Relaxed point defects in WCoBe (Imma)

Each is one defect in a periodic cell, named by the atoms that it adds and removes. Nearby atoms may have rearranged, and its site needn't be the most stable one. Unless it was free, the lattice is the bulk crystal's, which may come from another functional.

One interstitial H atom (Be12Co12HW12, net moment 19.6 μB), relaxed in r2SCAN with the lattice free:
37
Lattice="-0.0043 -4.5773 6.4813 6.8692 -6.8659 9.7173 -0.0001 9.1545 0" pbc="T T T"
Be 1.141 -1.133 1.614
Be 1.139 3.445 1.618
W 0.002 1.159 2.465
W 0.001 5.731 2.466
Co 2.284 0.016 3.241
Co 2.274 2.306 3.248
Co 2.284 4.587 3.24
W 0.073 -1.135 4.01
Be 1.135 -3.424 4.858
Be 3.42 -3.421 4.858
Be 1.134 1.159 4.863
Be 3.421 1.157 4.874
W 2.277 -1.131 5.711
W 2.269 3.444 5.709
Co 4.54 -2.222 6.424
Co 4.537 4.534 6.423
Co 4.575 0.021 6.486
Co 4.573 2.292 6.485
W 2.265 -3.421 7.256
H 5.144 -3.422 7.324
W 2.28 1.156 7.253
Be 3.424 -5.706 8.102
Be 5.722 -5.717 8.098
Be 3.423 -1.137 8.105
Be 5.721 -1.125 8.099
W 4.573 1.154 8.945
W 4.542 -3.417 9.014
Co 2.289 -6.861 9.715
Co 6.86 -6.854 9.718
Co 6.863 -4.564 9.72
Co 6.862 -2.275 9.723
Co 6.859 0.01 9.721
W 4.568 -5.71 10.495
W 4.568 -1.132 10.496
Be 5.722 -7.997 11.347
Be 5.713 -3.422 11.34
W 6.858 -3.42 13.728
